Relaxed crystal structures

SmCr4Al8 (I4/mmm), relaxed in r2SCAN:
{"group": "I4/mmm", "cell": {"a": 9.057, "c": 5.201}, "sites": [["Sm", "2a", 0, 0, 0], ["Cr", "8f", 0.25, 0.25, 0.25], ["Al", "8i", 0.3497, 0, 0], ["Al", "8j", 0.2734, 0.5, 0]]}
